Relaxed point defects in C2SSeAl4 (P21)

Each is one defect in a periodic cell, named by the atoms that it adds and removes. Nearby atoms may have rearranged, and its site needn't be the most stable one. Unless it was free, the lattice is the bulk crystal's, which may come from another functional.

One S vacancy (Al32C16S7Se8, charge +2), loosely relaxed in r2SCAN:
63
Lattice="-7.1953 -5.8052 6.072 7.1953 -5.8052 -6.072 7.1854 -5.8052 6.085" pbc="T T T"
Al 4.183 -6.817 -3.402
Se 6.249 -5.81 -2.476
Al 5.96 -9.163 -2.313
Al 2.139 -6.457 -0.907
S 2.717 -8.713 -0.497
S 9.906 -8.735 -0.501
S 2.723 -2.959 -0.496
C 6.267 -8.733 -0.416
Al 6.844 -6.908 -0.394
Al 0.611 -9.702 0.275
Al 7.843 -9.698 0.283
Al 0.619 -3.886 0.278
C 0.915 -11.629 0.416
C 8.122 -11.619 0.403
C 0.902 -5.827 0.411
S 4.481 -11.636 0.502
S 11.67 -11.648 0.516
Al 4.763 -9.2 0.743
Al 8.398 -12.061 2.267
Al 1.213 -12.047 2.298
Al 1.237 -6.271 2.281
Se 0.896 -8.715 2.537
Se 8.092 -8.722 2.546
Se 0.899 -2.91 2.54
C 4.486 -8.751 2.613
C -2.717 -8.734 2.587
C -2.721 -2.929 2.586
Al 4.178 -12.559 2.706
Al -3.012 -6.807 2.689
Al 4.183 -6.907 2.987
Al 2.975 -9.703 3.408
Al 10.194 -9.704 3.407
Al 3.001 -3.871 3.391
C 2.692 -11.62 3.491
Se 6.286 -11.63 3.55
C 9.887 -11.635 3.469
Se -0.894 -5.814 3.526
C 2.712 -5.807 3.474
Se 6.261 -5.801 3.487
Al 5.968 -14.934 3.784
Al 5.996 -9.183 3.795
Al -1.231 -9.13 3.771
Al -4.775 -6.324 5.346
Al 2.498 -12.116 5.357
Al 2.438 -6.315 5.362
C -0.92 -8.705 5.647
S 2.701 -8.727 5.571
C 6.248 -14.538 5.669
C 6.258 -8.726 5.665
Al -0.611 -6.761 5.769
Al 6.551 -6.798 5.819
Al 6.495 -12.61 5.85
Al 0.619 -9.691 6.346
C 0.973 -11.615 6.5
S 4.473 -11.632 6.6
Al 4.744 -15.053 6.813
Al 4.746 -9.22 6.808
Al -2.448 -8.826 6.796
Al 1.227 -12.064 8.382
Se 0.889 -8.719 8.61
C -2.72 -8.689 8.678
Al 2.994 -9.71 9.471
C 2.699 -11.634 9.576

One S vacancy (Al32C16S7Se8, charge -2, atomic moments summing to 0.7 μB), loosely relaxed in r2SCAN:
63
Lattice="-7.1953 -5.8052 6.072 7.1953 -5.8052 -6.072 7.1854 -5.8052 6.085" pbc="T T T"
Al 4.202 -6.785 -3.337
Se 6.265 -5.825 -2.429
Al 5.986 -9.141 -2.288
S 2.688 -8.791 -0.527
S 9.901 -8.744 -0.517
Al 2.557 -6.274 -0.521
S 2.664 -2.894 -0.507
C 6.275 -8.747 -0.416
Al 6.385 -6.785 0.04
Al 0.603 -3.867 0.247
Al 0.625 -9.692 0.256
Al 7.825 -9.709 0.262
C 0.897 -11.624 0.436
C 8.171 -11.642 0.415
C 0.861 -5.785 0.4
S 4.48 -11.647 0.499
S 11.669 -11.632 0.538
Al 4.743 -9.208 0.71
Al 4.191 -6.744 2.191
Al 1.295 -6.245 2.233
Al 1.185 -12.037 2.327
Al 8.452 -12.036 2.338
Se 0.892 -8.718 2.531
Se 8.094 -8.715 2.543
Se 0.896 -2.895 2.531
C -2.716 -8.726 2.599
C 4.461 -8.721 2.565
C -2.707 -2.916 2.594
Al 4.178 -12.6 2.655
Al -2.992 -6.791 2.684
Al 3.009 -9.69 3.389
C 2.796 -5.836 3.401
Al 3.031 -3.91 3.351
C 2.698 -11.626 3.489
Se 6.285 -11.6 3.524
Al 10.196 -9.697 3.459
Se -0.878 -5.819 3.533
Se 6.281 -5.811 3.534
C 9.919 -11.629 3.587
Al 5.963 -14.963 3.782
Al -1.229 -9.162 3.793
Al 5.928 -9.091 3.765
Al 2.384 -12.15 5.346
Al 2.477 -6.335 5.278
Al -4.774 -6.326 5.359
S 2.698 -8.741 5.57
C 6.247 -14.525 5.667
C -0.932 -8.724 5.666
C 6.231 -8.7 5.658
Al 6.547 -12.587 5.785
Al -0.62 -6.801 5.821
Al 6.533 -6.769 5.8
Al 0.602 -9.717 6.354
C 0.915 -11.637 6.521
S 4.455 -11.641 6.585
Al 4.741 -15.032 6.816
Al -2.434 -9.412 6.805
Al 4.735 -9.223 6.808
Al 1.217 -12.024 8.405
Se 0.904 -8.705 8.618
C -2.699 -8.714 8.655
Al 3.001 -9.699 9.494
C 2.72 -11.628 9.578

One S vacancy (Al32C16S7Se8, charge -1, atomic moments summing to 0.3 μB), loosely relaxed in r2SCAN:
63
Lattice="-7.1953 -5.8052 6.072 7.1953 -5.8052 -6.072 7.1854 -5.8052 6.085" pbc="T T T"
Al 4.205 -6.788 -3.378
Se 6.261 -5.813 -2.462
Al 5.978 -9.137 -2.291
Al 2.521 -6.325 -0.648
S 2.696 -8.75 -0.513
S 9.901 -8.744 -0.513
S 2.688 -2.894 -0.509
C 6.262 -8.736 -0.411
Al 6.403 -6.784 -0.106
Al 0.623 -9.695 0.261
Al 7.827 -9.692 0.271
Al 0.644 -3.874 0.256
C 0.903 -11.625 0.416
C 8.158 -11.626 0.416
C 0.94 -5.809 0.409
S 4.475 -11.622 0.508
S 11.674 -11.637 0.517
Al 4.737 -9.183 0.734
Al 1.19 -12.044 2.308
Al 8.439 -12.038 2.321
Al 1.251 -6.242 2.28
Al 4.194 -6.809 2.421
Se 0.897 -8.717 2.533
Se 8.095 -8.716 2.548
Se 0.901 -2.906 2.536
C 4.472 -8.759 2.613
C -2.713 -8.718 2.593
C -2.707 -2.915 2.588
Al 4.173 -12.594 2.669
Al -3.002 -6.786 2.674
Al 3 -9.708 3.42
Al 10.202 -9.687 3.446
C 2.766 -5.839 3.428
Al 3.029 -3.908 3.358
C 2.684 -11.636 3.491
Se 6.299 -11.618 3.542
C 9.926 -11.623 3.541
Se -0.893 -5.807 3.533
Se 6.258 -5.813 3.506
Al 5.96 -14.946 3.781
Al -1.227 -9.137 3.791
Al 5.95 -9.143 3.793
Al 2.368 -12.159 5.344
Al -4.768 -6.326 5.346
Al 2.462 -6.339 5.305
S 2.697 -8.744 5.586
C 6.255 -14.528 5.667
C -0.924 -8.697 5.658
C 6.257 -8.723 5.673
Al 6.574 -12.597 5.8
Al -0.626 -6.779 5.823
Al 6.542 -6.79 5.794
Al 0.595 -9.702 6.351
C 0.872 -11.636 6.512
S 4.464 -11.641 6.578
Al 4.745 -15.028 6.814
Al -2.428 -9.336 6.799
Al 4.747 -9.235 6.81
Al 1.202 -12.035 8.394
Se 0.901 -8.708 8.617
C -2.705 -8.706 8.66
Al 2.998 -9.691 9.482
C 2.706 -11.619 9.567

One S vacancy (Al32C16S7Se8, charge -3, atomic moments summing to 0.3 μB), relaxed in r2SCAN:
63
Lattice="-7.1953 -5.8052 6.072 7.1953 -5.8052 -6.072 7.1854 -5.8052 6.085" pbc="T T T"
Al 4.206 -6.767 -3.319
Se 6.267 -5.83 -2.402
Al 5.993 -9.154 -2.289
S 2.578 -2.793 -0.559
S 2.703 -8.775 -0.52
S 9.908 -8.758 -0.517
C 6.29 -8.781 -0.426
Al 2.707 -5.986 -0.435
Al 6.347 -6.842 0.139
Al 7.825 -9.74 0.247
Al 0.639 -9.667 0.253
Al 0.586 -3.835 0.256
C 8.166 -11.673 0.41
C 0.88 -5.744 0.395
S 4.471 -11.651 0.499
C 0.888 -11.598 0.452
S 11.669 -11.629 0.538
Al 4.743 -9.181 0.716
Al 4.252 -6.797 2.166
Al 1.353 -6.26 2.201
Al 1.173 -12.033 2.336
Al 8.466 -12.034 2.343
Se 0.9 -8.717 2.535
Se 8.086 -8.722 2.524
Se 0.904 -2.896 2.537
Al 4.165 -12.638 2.632
C 4.464 -8.769 2.596
C -2.712 -8.71 2.59
C -2.705 -2.903 2.6
Al -2.978 -6.773 2.682
Al 3.043 -3.941 3.334
Al 3.016 -9.725 3.408
Al 10.191 -9.666 3.448
C 2.837 -5.864 3.397
C 2.696 -11.658 3.494
Se 6.286 -11.619 3.512
Se -0.862 -5.83 3.523
C 9.927 -11.594 3.586
Se 6.303 -5.807 3.561
Al 5.954 -14.961 3.759
Al -1.24 -9.179 3.794
Al 5.924 -9.111 3.784
Al 2.48 -6.354 5.27
Al -4.798 -6.282 5.348
Al 2.371 -12.168 5.353
S 2.676 -8.76 5.578
C 6.252 -14.511 5.652
C -0.979 -8.757 5.672
C 6.208 -8.685 5.67
Al 6.589 -12.574 5.771
Al -0.64 -6.834 5.826
Al 6.536 -6.756 5.809
Al 0.557 -9.743 6.361
C 0.904 -11.657 6.528
S 4.464 -11.635 6.579
Al -2.572 -9.535 6.715
Al 4.75 -15.022 6.808
Al 4.719 -9.22 6.816
Al 1.222 -12.019 8.413
C -2.705 -8.754 8.606
Se 0.9 -8.707 8.615
Al 3.002 -9.675 9.512
C 2.731 -11.604 9.567

One C vacancy (Al32C15S8Se8, charge -4), loosely relaxed in r2SCAN:
63
Lattice="-7.1953 -5.8052 6.072 7.1953 -5.8052 -6.072 7.1854 -5.8052 6.085" pbc="T T T"
Al 4.192 -6.777 -3.398
Se 6.229 -5.813 -2.453
Al 5.996 -9.116 -2.294
Al 2.468 -6.33 -0.727
S 9.898 -8.727 -0.492
S 2.851 -8.63 -0.517
S 2.771 -3.053 -0.519
C 6.3 -8.708 -0.403
Al 6.544 -6.767 -0.267
Al 0.489 -10.079 0.196
Al 7.837 -9.688 0.276
Al 0.665 -3.905 0.277
C 8.134 -11.62 0.416
C 0.938 -5.849 0.424
S 4.643 -11.599 0.534
S 11.597 -11.649 0.513
S 4.463 -5.827 0.53
Al 4.775 -9.229 0.725
Al 1.362 -11.894 1.838
Al 8.396 -12.037 2.299
Al 1.207 -6.242 2.324
Al 4.146 -12.569 2.612
C -2.709 -8.735 2.602
Se 0.876 -8.655 2.575
C 4.475 -8.717 2.599
Se 8.095 -8.709 2.557
C -2.706 -2.913 2.589
Se 0.899 -2.934 2.555
Al -3.036 -6.807 2.711
Al 4.176 -6.784 2.669
C 2.671 -11.611 3.437
Al 2.961 -9.691 3.353
Al 10.212 -9.723 3.445
Al 2.976 -3.882 3.393
C 9.871 -11.639 3.478
C 2.71 -5.814 3.502
Se 6.209 -5.808 3.459
Se 6.285 -11.621 3.568
Se -0.93 -5.802 3.556
Al 5.93 -14.976 3.793
Al -1.209 -9.17 3.797
Al 5.949 -9.125 3.819
Al 2.406 -12.12 5.289
Al 2.455 -6.316 5.371
Al -5.158 -6.122 5.381
S 2.714 -8.738 5.581
C 6.234 -14.563 5.672
C 6.269 -8.753 5.689
C -0.918 -8.717 5.684
Al 6.576 -12.653 5.837
Al -0.625 -6.776 5.834
Al 6.866 -6.824 5.956
Al 0.635 -9.69 6.351
C 0.93 -11.623 6.49
S 4.48 -11.66 6.596
Al 4.764 -15.089 6.832
Al -2.46 -9.233 6.794
Al 4.773 -9.242 6.82
Al 1.196 -12.01 8.398
Se 0.891 -8.706 8.629
C -2.738 -8.705 8.659
Al 3.017 -9.684 9.542
C 2.696 -11.609 9.571

One C vacancy (Al32C15S8Se8, charge +2), loosely relaxed in r2SCAN:
63
Lattice="-7.1953 -5.8052 6.072 7.1953 -5.8052 -6.072 7.1854 -5.8052 6.085" pbc="T T T"
Al 4.178 -6.802 -3.411
Se 6.316 -5.804 -2.518
Al 5.959 -9.141 -2.288
Al 2.438 -6.333 -0.727
S 2.714 -8.736 -0.506
S 9.91 -8.735 -0.502
S 2.709 -2.933 -0.506
C 6.255 -8.732 -0.41
Al 6.543 -6.81 -0.252
Al 0.648 -9.687 0.227
Al 7.797 -9.705 0.28
Al 0.642 -3.891 0.254
C 0.927 -11.621 0.37
C 8.116 -11.63 0.417
C 0.929 -5.822 0.417
S 4.448 -11.625 0.511
S 11.67 -11.642 0.51
S 4.481 -5.833 0.501
Al 4.741 -9.221 0.716
Al 1.101 -12.087 2.222
Al 8.419 -12.054 2.291
Al 1.221 -6.232 2.299
Se 0.891 -8.758 2.531
Se 8.089 -8.714 2.535
Al 4.269 -12.617 2.597
C -2.709 -8.728 2.589
C 4.5 -8.715 2.588
C -2.709 -2.917 2.585
Se 0.927 -2.889 2.559
Al -3.002 -6.805 2.694
Al 4.193 -6.768 2.67
Al 10.188 -9.695 3.403
Al 2.977 -9.499 3.425
Al 3.007 -3.906 3.399
C 9.896 -11.625 3.497
Se -0.909 -5.809 3.537
C 2.707 -5.827 3.488
Se 6.29 -5.801 3.536
Se 6.247 -11.602 3.558
Al 5.978 -14.941 3.79
Al -1.243 -9.139 3.795
Al 5.987 -9.128 3.788
Al -4.76 -6.353 5.316
Al 2.43 -6.317 5.35
Al 2.474 -12.221 5.582
S 2.697 -8.771 5.591
C 6.265 -14.531 5.669
C -0.941 -8.724 5.668
C 6.267 -8.727 5.67
Al 6.572 -12.611 5.82
Al -0.626 -6.801 5.806
Al 6.536 -6.798 5.8
Al 0.599 -9.691 6.364
C 0.899 -11.627 6.505
S 4.486 -11.635 6.576
Al 4.779 -15.05 6.826
Al -2.459 -9.24 6.785
Al 4.774 -9.223 6.82
Al 1.208 -12.05 8.404
Se 0.894 -8.713 8.615
C -2.723 -8.728 8.665
Al 3 -9.696 9.475
C 2.71 -11.624 9.558

One C vacancy (Al32C15S8Se8, charge -2), loosely relaxed in r2SCAN:
63
Lattice="-7.1953 -5.8052 6.072 7.1953 -5.8052 -6.072 7.1854 -5.8052 6.085" pbc="T T T"
Al 4.226 -6.768 -3.39
Se 6.389 -5.807 -2.573
Al 5.988 -9.139 -2.276
Al 2.457 -6.322 -0.727
S 2.709 -8.729 -0.504
S 2.713 -2.922 -0.498
S 9.895 -8.842 -0.445
C 6.272 -8.718 -0.387
Al 6.642 -6.792 -0.307
Al 0.607 -9.671 0.248
C 0.912 -11.592 0.299
Al 7.824 -9.707 0.297
Al 0.622 -3.88 0.278
C 0.941 -5.81 0.391
S 4.467 -11.641 0.491
C 8.081 -11.637 0.456
S 11.7 -11.636 0.518
S 4.498 -5.861 0.489
Al 4.751 -9.269 0.75
Al 1.528 -11.888 2.134
Al 8.386 -12.044 2.331
Al 1.185 -6.206 2.292
Se 0.83 -8.618 2.509
Se 0.881 -2.927 2.537
C 4.413 -8.777 2.612
C -2.718 -8.725 2.601
Se 8.065 -8.716 2.568
C -2.704 -2.894 2.619
Al -2.972 -6.787 2.685
Al 4.143 -6.843 2.684
Al 3.837 -12.765 2.914
Al 2.886 -9.807 3.423
Al 10.18 -9.681 3.417
Al 2.971 -3.943 3.436
Se 6.198 -11.649 3.525
C 9.908 -11.616 3.493
C 2.678 -5.862 3.502
Se 6.274 -5.845 3.495
Se -0.902 -5.799 3.588
Al 5.939 -14.975 3.789
Al -1.216 -9.154 3.778
Al 5.895 -9.199 3.805
Al 2.641 -11.939 5.179
Al -4.736 -6.301 5.304
Al 2.407 -6.318 5.386
C 6.233 -14.516 5.66
C -0.93 -8.74 5.672
C 6.248 -8.725 5.667
S 2.706 -8.634 5.663
Al 6.553 -12.579 5.798
Al -0.671 -6.797 5.847
Al 6.562 -6.793 5.777
Al 0.667 -9.689 6.317
C 1.025 -11.623 6.411
S 4.574 -11.603 6.688
Al 4.727 -15.035 6.812
Al -2.436 -9.251 6.825
Al 4.753 -9.205 6.84
Al 1.26 -12.055 8.306
Se 0.88 -8.719 8.636
C -2.738 -8.81 8.681
C 2.715 -11.617 9.526
Al 2.999 -9.683 9.478

One C vacancy (Al32C15S8Se8, charge -3, atomic moments summing to 0.3 μB), loosely relaxed in r2SCAN:
63
Lattice="-7.1953 -5.8052 6.072 7.1953 -5.8052 -6.072 7.1854 -5.8052 6.085" pbc="T T T"
Al 4.188 -6.774 -3.407
Se 6.217 -5.802 -2.447
Al 5.994 -9.116 -2.299
Al 2.467 -6.32 -0.725
S 9.907 -8.73 -0.49
S 2.813 -8.637 -0.516
S 2.77 -3.034 -0.511
C 6.287 -8.714 -0.403
Al 6.538 -6.774 -0.258
Al 0.638 -9.928 0.248
Al 7.832 -9.686 0.278
Al 0.666 -3.918 0.276
C 8.115 -11.62 0.419
C 0.945 -5.85 0.426
S 11.625 -11.651 0.509
S 4.54 -11.615 0.506
S 4.481 -5.829 0.556
Al 4.762 -9.232 0.725
Al 1.188 -11.882 1.921
Al 8.391 -12.037 2.303
Al 1.219 -6.228 2.326
Se 0.908 -2.937 2.55
Al 4.126 -12.58 2.618
C -2.705 -8.734 2.594
C 4.476 -8.723 2.6
Se 8.093 -8.708 2.555
Se 0.884 -8.638 2.583
C -2.702 -2.907 2.582
Al -3.024 -6.805 2.678
Al 4.193 -6.788 2.703
C 2.628 -11.617 3.404
Al 2.959 -9.693 3.354
Al 10.209 -9.712 3.436
Al 2.989 -3.884 3.405
C 9.872 -11.631 3.481
Se -0.928 -5.795 3.547
C 2.719 -5.814 3.512
Se 6.26 -5.819 3.543
Se 6.272 -11.631 3.555
Al 5.952 -14.972 3.802
Al -1.218 -9.155 3.8
Al 5.952 -9.148 3.808
Al 2.385 -12.129 5.274
Al -5.109 -6.153 5.318
Al 2.447 -6.318 5.376
S 2.714 -8.746 5.579
C 6.283 -14.573 5.683
C 6.27 -8.782 5.678
C -0.926 -8.711 5.683
Al 6.584 -12.648 5.834
Al -0.652 -6.771 5.828
Al 6.871 -6.886 5.964
Al 0.631 -9.686 6.343
C 0.92 -11.621 6.481
S 4.479 -11.666 6.568
Al 4.79 -15.096 6.831
Al -2.453 -9.235 6.805
Al 4.772 -9.25 6.815
Al 1.203 -12.016 8.376
Se 0.893 -8.709 8.625
C -2.725 -8.71 8.672
C 2.708 -11.605 9.533
Al 3.019 -9.68 9.513

One C vacancy (Al32C15S8Se8, charge +1, atomic moments summing to 0.4 μB), loosely relaxed in r2SCAN:
63
Lattice="-7.1953 -5.8052 6.072 7.1953 -5.8052 -6.072 7.1854 -5.8052 6.085" pbc="T T T"
Al 4.197 -6.785 -3.404
Se 6.382 -5.825 -2.556
Al 5.955 -9.143 -2.265
Al 2.443 -6.343 -0.728
S 2.709 -8.74 -0.5
S 9.908 -8.659 -0.531
S 2.708 -2.934 -0.503
C 6.251 -8.717 -0.389
Al 6.564 -6.79 -0.268
Al 0.639 -9.7 0.243
C 0.919 -11.632 0.332
Al 7.813 -9.675 0.277
Al 0.635 -3.906 0.256
C 8.11 -11.604 0.426
C 0.93 -5.839 0.408
S 4.464 -11.623 0.464
S 11.672 -11.623 0.511
S 4.482 -5.85 0.496
Al 4.735 -9.23 0.742
Al 1.26 -12.171 2.148
Al 8.404 -12.037 2.302
Al 1.223 -6.255 2.297
Al 4.09 -12.646 2.534
Se 8.089 -8.714 2.547
Se 0.929 -8.782 2.552
C 4.463 -8.754 2.622
C -2.7 -8.73 2.592
Se 0.891 -2.951 2.553
C -2.706 -2.906 2.607
Al -2.992 -6.803 2.688
Al 4.175 -6.805 2.687
Al 10.197 -9.691 3.41
Al 2.999 -3.914 3.399
Se 6.179 -11.631 3.535
C 9.899 -11.621 3.498
Se -0.899 -5.817 3.541
C 2.702 -5.836 3.497
Se 6.273 -5.811 3.524
Al 2.999 -9.624 3.561
Al 5.958 -14.938 3.788
Al -1.214 -9.156 3.781
Al 5.973 -9.162 3.794
Al -4.758 -6.34 5.291
Al 2.429 -6.305 5.367
Al 2.499 -12.021 5.488
C 6.263 -14.533 5.671
C -0.94 -8.719 5.662
S 2.699 -8.694 5.668
C 6.264 -8.732 5.67
Al 6.563 -12.608 5.803
Al -0.629 -6.789 5.806
Al 6.535 -6.798 5.781
Al 0.599 -9.669 6.382
C 0.906 -11.6 6.507
S 4.516 -11.618 6.617
Al 4.76 -15.029 6.813
Al -2.451 -9.255 6.785
Al 4.779 -9.215 6.843
Al 1.211 -12.044 8.388
Se 0.882 -8.698 8.639
C -2.73 -8.747 8.654
C 2.714 -11.618 9.538
Al 2.997 -9.688 9.48

One C vacancy (Al32C15S8Se8, charge -1, atomic moments summing to 0.4 μB), loosely relaxed in r2SCAN:
63
Lattice="-7.1953 -5.8052 6.072 7.1953 -5.8052 -6.072 7.1854 -5.8052 6.085" pbc="T T T"
Al 4.219 -6.774 -3.396
Se 6.402 -5.82 -2.576
Al 5.971 -9.144 -2.263
Al 2.455 -6.334 -0.726
S 9.898 -8.752 -0.489
S 2.71 -8.738 -0.5
S 2.71 -2.927 -0.499
C 6.262 -8.715 -0.38
Al 6.62 -6.787 -0.294
Al 0.616 -9.691 0.249
C 0.902 -11.616 0.293
Al 7.826 -9.684 0.288
Al 0.625 -3.899 0.268
C 8.093 -11.614 0.447
C 0.938 -5.831 0.4
S 4.469 -11.641 0.491
S 11.689 -11.622 0.515
S 4.495 -5.857 0.492
Al 4.745 -9.258 0.76
Al 1.421 -12.085 2.103
Al 8.389 -12.039 2.322
Al 1.204 -6.243 2.296
Se 0.888 -8.706 2.538
Se 0.865 -2.958 2.539
C 4.424 -8.774 2.629
C -2.708 -8.73 2.599
Se 8.077 -8.709 2.56
C -2.704 -2.899 2.62
Al 3.875 -12.701 2.719
Al -2.979 -6.796 2.686
Al 4.155 -6.833 2.69
Al 10.189 -9.685 3.418
Al 2.981 -3.927 3.419
Se 6.175 -11.647 3.529
C 9.905 -11.62 3.496
C 2.688 -5.849 3.501
Se 6.272 -5.825 3.488
Al 2.954 -9.752 3.554
Se -0.901 -5.812 3.573
Al 5.938 -14.95 3.789
Al -1.209 -9.159 3.779
Al 5.927 -9.192 3.8
Al 2.604 -11.898 5.262
Al -4.745 -6.315 5.296
Al 2.417 -6.302 5.384
C 6.246 -14.522 5.667
C -0.931 -8.73 5.668
C 6.253 -8.731 5.667
S 2.705 -8.621 5.692
Al 6.554 -12.59 5.798
Al -0.653 -6.789 5.837
Al 6.543 -6.796 5.759
Al 0.645 -9.674 6.347
C 0.992 -11.607 6.438
S 4.557 -11.609 6.671
Al 4.733 -15.026 6.807
Al -2.441 -9.248 6.81
Al 4.764 -9.209 6.846
Al 1.248 -12.046 8.326
Se 0.88 -8.71 8.643
C -2.74 -8.775 8.667
C 2.717 -11.617 9.529
Al 2.998 -9.684 9.48

One Se vacancy (Al32C16S8Se7, charge -2), loosely relaxed in r2SCAN:
63
Lattice="-7.1953 -5.8052 6.072 7.1953 -5.8052 -6.072 7.1854 -5.8052 6.085" pbc="T T T"
Al 4.192 -6.774 -3.395
Se 6.291 -5.801 -2.547
Al 5.998 -9.145 -2.284
Al 2.495 -6.321 -0.699
S 2.711 -8.738 -0.499
S 9.897 -8.721 -0.493
S 2.715 -2.941 -0.496
C 6.254 -8.695 -0.404
Al 6.537 -6.749 -0.233
Al 0.597 -9.773 0.197
C 0.803 -11.709 0.299
Al 7.808 -9.634 0.313
Al 0.622 -3.953 0.302
C 8.083 -11.569 0.431
C 0.954 -5.885 0.422
S 4.451 -11.651 0.505
S 11.612 -11.629 0.546
S 4.53 -5.839 0.595
Al 4.745 -9.211 0.749
Al 1.177 -12.097 2.208
Al 8.426 -11.981 2.315
Al 1.334 -6.296 2.297
Se 0.907 -8.748 2.506
Se 0.946 -2.943 2.548
C 4.474 -8.762 2.601
C -2.719 -8.697 2.558
Se 8.056 -8.594 2.574
Al -3.087 -6.77 2.625
C -2.685 -2.902 2.609
Al 4.221 -12.663 2.706
Al 4.468 -6.84 3.143
C 2.678 -11.68 3.443
Al 3.013 -9.743 3.378
Al 10.175 -9.645 3.407
Al 3.076 -3.919 3.421
Se 6.294 -11.613 3.549
C 9.923 -11.58 3.522
Se -0.896 -5.813 3.515
C 2.779 -5.839 3.537
Al -1.231 -9.114 3.756
Al 5.963 -9.086 3.822
Al -4.816 -6.341 5.303
Al 2.391 -12.121 5.352
Al 2.415 -6.293 5.393
Al 6.36 -6.846 5.504
C 6.257 -14.62 5.572
C -0.936 -8.69 5.638
S 2.713 -8.738 5.557
Al 6.594 -12.679 5.748
C 6.26 -8.824 5.729
Al -0.663 -6.752 5.808
Al 0.633 -9.646 6.312
C 0.895 -11.57 6.502
S 4.459 -11.671 6.558
Al 4.755 -15.045 6.773
Al -2.406 -9.279 6.804
Al 4.765 -9.268 6.844
Al 0.919 -11.631 8.525
Se 1.009 -8.592 8.543
C -2.634 -8.79 8.673
Al 3.015 -9.658 9.493
C 2.659 -11.573 9.556
Al -1.035 -9.485 9.707

One Se vacancy (Al32C16S8Se7, charge -1, atomic moments summing to 0.3 μB), relaxed in r2SCAN:
63
Lattice="-7.1953 -5.8052 6.072 7.1953 -5.8052 -6.072 7.1854 -5.8052 6.085" pbc="T T T"
Al 4.199 -6.782 -3.402
Se 6.291 -5.805 -2.534
Al 5.983 -9.147 -2.292
Al 2.474 -6.326 -0.707
S 2.715 -8.735 -0.501
S 9.895 -8.726 -0.49
S 2.719 -2.94 -0.498
C 6.257 -8.712 -0.411
Al 6.545 -6.774 -0.241
Al 0.617 -9.739 0.221
C 0.848 -11.673 0.332
Al 7.812 -9.664 0.296
Al 0.626 -3.918 0.277
C 8.098 -11.599 0.43
C 0.943 -5.855 0.416
S 4.46 -11.647 0.508
S 11.641 -11.635 0.517
S 4.527 -5.844 0.6
Al 4.751 -9.217 0.742
Al 1.188 -12.073 2.236
Al 8.418 -12.016 2.315
Al 1.3 -6.276 2.292
Se 0.907 -8.736 2.512
Se 0.924 -2.927 2.537
C -2.716 -8.711 2.569
C 4.482 -8.734 2.6
Se 8.069 -8.635 2.562
Al -3.054 -6.784 2.64
C -2.7 -2.91 2.593
Al 4.206 -12.639 2.701
Al 4.402 -6.783 2.957
Al 3.01 -9.715 3.39
Al 10.184 -9.668 3.407
Al 3.038 -3.904 3.42
C 2.684 -11.654 3.46
Se 6.288 -11.613 3.548
C 9.92 -11.603 3.51
Se -0.897 -5.815 3.524
C 2.758 -5.828 3.521
Al -1.227 -9.124 3.765
Al 5.97 -9.103 3.797
Al -4.787 -6.337 5.324
Al 2.407 -12.127 5.355
Al 2.423 -6.309 5.377
C 6.255 -14.592 5.612
C -0.935 -8.707 5.65
S 2.705 -8.736 5.568
Al 6.446 -6.791 5.573
C 6.261 -8.764 5.688
Al 6.58 -12.649 5.773
Al -0.653 -6.771 5.81
Al 0.625 -9.672 6.331
C 0.901 -11.6 6.508
S 4.47 -11.655 6.567
Al 4.75 -15.049 6.791
Al -2.418 -9.263 6.808
Al 4.76 -9.24 6.819
Al 1.036 -11.841 8.476
Se 0.939 -8.665 8.587
C -2.668 -8.771 8.676
Al 3.004 -9.674 9.485
C 2.677 -11.597 9.564
Al -1.136 -9.375 9.787

One Al vacancy (Al31C16S8Se8, charge -3), relaxed in r2SCAN:
63
Lattice="-7.1953 -5.8052 6.072 7.1953 -5.8052 -6.072 7.1854 -5.8052 6.085" pbc="T T T"
Al 4.162 -6.795 -3.41
Se 6.292 -5.818 -2.549
Al 5.981 -9.129 -2.313
Al 2.445 -6.328 -0.748
S 2.661 -8.74 -0.586
S 9.937 -8.738 -0.491
S 2.725 -2.938 -0.514
C 6.278 -8.728 -0.435
Al 6.555 -6.799 -0.266
Al 0.646 -9.687 0.279
Al 7.823 -9.67 0.337
Al 0.603 -3.914 0.265
C 0.961 -11.613 0.417
C 8.109 -11.623 0.425
C 0.948 -5.852 0.415
S 4.489 -11.657 0.486
S 11.656 -11.623 0.518
S 4.49 -5.798 0.477
Al 4.744 -9.21 0.699
Al 1.264 -12.057 2.293
Al 8.333 -12.017 2.339
Al 1.26 -6.292 2.29
C 4.267 -8.664 2.391
C -2.716 -8.726 2.586
Se 0.875 -8.74 2.574
Se 8.035 -8.737 2.571
C -2.752 -2.921 2.628
Se 0.959 -2.911 2.582
Al 4.263 -12.593 2.712
Al -3.014 -6.801 2.654
Al 4.173 -6.838 2.682
Al 10.129 -9.663 3.347
Al 3.121 -9.712 3.392
Al 3.018 -3.89 3.419
C 2.743 -11.641 3.495
C 9.881 -11.612 3.476
Se -0.901 -5.806 3.524
C 2.714 -5.812 3.504
Se 6.274 -11.549 3.574
Se 6.284 -5.82 3.564
Al 5.99 -14.956 3.772
Al -1.231 -9.138 3.764
Al -4.753 -6.345 5.335
Al 2.451 -12.141 5.352
Al 2.431 -6.33 5.359
C -0.926 -8.724 5.649
S 2.712 -8.742 5.576
C 6.266 -14.541 5.669
Al 6.568 -12.594 5.749
Al -0.636 -6.788 5.804
C 6.307 -8.687 5.909
Al 6.595 -6.852 5.851
Al 0.64 -9.7 6.317
C 0.924 -11.639 6.481
S 4.475 -11.648 6.594
Al 4.757 -15.035 6.812
Al -2.442 -9.229 6.789
Al 4.799 -9.202 6.852
Al 1.194 -12.138 8.371
Se 0.891 -8.723 8.564
C -2.705 -8.734 8.658
Al 2.955 -9.713 9.467
C 2.689 -11.648 9.551
